Relaxed surfaces of Gd3NHO5K3 (Cm)

Miller indices refer to the conventional cell with roughly a = 6.2 Å, b = 10.7 Å, c = 6.6 Å, beta = 108.2°. A slab's termination, or an adsorbate's site, needn't be the most stable one. Unless it was free, the lattice is the bulk crystal's, which may come from another functional.

A (131) slab (15 Gd, 5 H, 15 K, 5 N and 25 O atoms, net moment 35 μB), relaxed in r2SCAN with the first 13 atoms held:
65
Lattice="8.2684 0 0 -3.6836 9.6384 0 0 0 26.4782" pbc="T T F"
O 7.051 2.529 12.929
O 0.306 5.74 12.924
N 1.744 8.995 12.995
K 4.294 2.048 13.089
Gd 0.901 3.49 13.137
Gd 2.478 6.658 13.137
K -1.049 8.174 13.091
Gd 7.668 0.287 13.167
K 5.894 5.038 13.318
O 4.59 7.644 13.339
O 1.568 1.231 13.378
O 3.07 4.403 13.378
H 0.979 9.36 13.554
H 2.033 0.979 6.869
K 7.886 0.078 7.825
N 2.44 0.776 7.793
K 1.176 3.413 7.839
K 2.773 6.532 7.864
O 4.04 3.979 7.96
O -2.711 7.158 7.953
Gd 4.583 1.776 8.144
Gd 6.05 4.972 8.134
Gd -0.655 8.122 8.143
O 6.757 2.687 8.269
O 0.008 5.864 8.277
O 1.528 9.093 8.275
O 4.716 1.652 10.335
O -0.483 8.097 10.34
N 6.21 4.893 10.446
K 3.364 4.123 10.527
K 5.001 7.6 10.53
K 1.97 1.003 10.577
Gd 6.938 2.562 10.568
Gd 0.201 5.812 10.581
Gd 1.696 9.018 10.552
O 7.501 0.321 10.824
O 0.753 3.555 10.777
O 2.329 6.774 10.806
H 5.422 5.286 10.951
O 7.824 0.189 15.504
O 2.614 6.618 15.505
K 6.507 2.618 15.622
N 0.972 3.456 15.552
K -0.114 6.111 15.618
Gd 1.681 1.133 15.715
Gd 3.186 4.394 15.748
Gd 4.685 7.601 15.752
O 3.848 2.086 15.906
O 5.393 5.322 15.92
O -1.368 8.495 15.943
K 1.499 9.113 15.85
H 0.32 3.76 16.273
O 1.884 1.078 18.034
O 3.407 4.254 18.039
Gd 4.05 1.995 18.111
Gd 5.655 5.148 18.086
N 4.829 7.527 18.128
Gd -1.12 8.431 18.131
O 6.13 2.956 18.275
O -0.612 6.195 18.269
K 7.369 0.521 18.402
K 2.082 6.744 18.412
O 0.89 9.431 18.352
K 0.711 3.565 18.676
H 4.53 7.647 19.106

A (010) slab (6 Gd, 2 H, 6 K, 2 N and 10 O atoms, net moment 14 μB), relaxed in r2SCAN:
26
Lattice="6.1616 0 0 2.0624 6.2316 0 0 0 24.7705" pbc="T T F"
K 4.467 3.236 7.622
O 6.334 5.075 8.086
Gd 2.064 6.211 8.144
O 1.849 1.202 8.172
Gd 3.114 0.063 9.585
H 2.983 3.925 9.612
N 3.188 4.92 9.612
O 5.192 1.171 9.674
K 7.02 3.077 9.719
O 2.077 1.152 11.526
O 6.228 5.067 11.544
K 4.239 3.087 11.577
Gd 2.091 6.208 11.607
O 5.158 1.152 13.244
K 1.158 3.087 13.193
O 3.148 5.067 13.226
Gd 5.172 6.208 13.164
O 2.111 1.171 15.096
K 3.939 3.077 15.052
Gd 0.033 0.063 15.185
H 6.064 3.925 15.159
N 6.268 4.92 15.159
O 4.93 1.202 16.598
Gd 5.144 6.211 16.627
O 3.254 5.075 16.685
K 1.386 3.236 17.149

A (10-1) slab (12 Gd, 4 H, 12 K, 4 N and 20 O atoms, net moment 28 μB), relaxed in r2SCAN with the first 26 atoms held:
52
Lattice="7.459 0 0 0 10.6765 0 0 0 23.9058" pbc="T T F"
H 5.878 5.338 10.354
O 1.853 1.753 10.523
O 1.853 8.924 10.523
K 7.052 0 10.583
O 1.88 5.338 10.554
Gd 3.404 3.538 10.735
Gd 3.404 7.138 10.735
Gd 3.379 0 10.792
K 7.204 3.402 10.828
K 7.204 7.274 10.828
N 5.03 5.338 10.912
O 4.926 1.783 10.978
O 4.926 8.893 10.978
H 0.112 0 12.928
O 3.573 0 13.128
O 3.546 3.586 13.097
O 3.546 7.091 13.097
K 1.286 5.338 13.157
Gd 5.097 1.8 13.309
Gd 5.097 8.877 13.309
K 1.438 1.936 13.401
Gd 5.072 5.338 13.366
K 1.438 8.74 13.401
N 6.723 0 13.486
O 6.619 3.555 13.552
O 6.619 7.121 13.552
H 3.703 0 7.407
K 5.338 5.338 7.884
O 0.251 0 8.105
K 5.459 1.888 8.114
K 5.459 8.789 8.114
O 0.191 3.567 8.195
O 0.191 7.11 8.195
Gd 1.622 1.803 8.312
Gd 1.622 8.874 8.312
N 3.324 0 8.365
O 3.183 3.574 8.425
Gd 1.6 5.338 8.364
O 3.183 7.103 8.425
O 5.254 1.753 15.622
O 5.278 5.338 15.636
O 5.254 8.923 15.622
Gd 6.87 0 15.797
Gd 6.818 3.522 15.766
Gd 6.818 7.154 15.766
K 3.079 0 16.002
O 0.79 1.771 15.959
K 3.115 3.499 16.011
K 3.115 7.177 16.011
O 0.79 8.906 15.959
N 0.861 5.338 16.079
H 1.383 5.338 16.965

A (001) slab (12 Gd, 4 H, 12 K, 4 N and 20 O atoms, net moment 28 μB), relaxed in r2SCAN with the first 20 atoms held:
52
Lattice="6.1635 0 0 -0.0038 10.6733 0 0 0 28.0232" pbc="T T F"
O 5.119 1.758 12.026
O 5.124 5.312 12.026
O 2.036 7.095 12.026
O 2.041 10.649 12.026
N 2.039 3.533 12.149
N 5.119 8.87 12.149
H 2.039 3.534 13.164
H 5.119 8.87 13.164
K 0.081 0.14 14.019
K 3.154 1.592 14.012
K 5.964 3.528 14.012
K 3.161 5.477 14.019
K 0.071 6.929 14.012
K 2.88 8.864 14.012
O 1.005 1.742 15.946
O 4.083 3.569 15.94
O 1.047 5.321 15.94
O 4.085 7.078 15.946
O 1 8.905 15.94
O 4.127 10.657 15.94
K 2.05 3.31 8.071
K 5.106 5.346 8.102
K 5.058 9.077 8.06
O 0.053 3.607 9.67
O 3.075 5.198 9.671
O 6.055 7.125 9.668
O 3.017 1.83 9.79
O 3.161 8.866 9.772
O 6.107 10.585 9.772
Gd 0.981 1.691 10.843
Gd 1.061 8.876 10.801
Gd 4.061 0.021 10.857
Gd 4.128 3.51 10.908
Gd 1.024 5.345 10.875
Gd 4.07 7.095 10.902
Gd 5.141 5.315 17.031
Gd 2.051 0 17.102
Gd 5.154 1.734 17.124
Gd 2.036 3.535 17.129
Gd 2.02 7.161 17.121
Gd 5.112 8.831 17.079
O 6.146 7.06 18.168
O 3.05 8.905 18.177
O 3.124 1.739 18.258
O 6.129 3.621 18.258
N 6.073 0.012 18.419
N 3.044 5.258 18.492
H 3.486 5.989 19.073
H 0.404 10.196 19.174
K 4.211 3.279 19.946
K 0.786 5.519 19.956
K 3.841 10.417 19.971
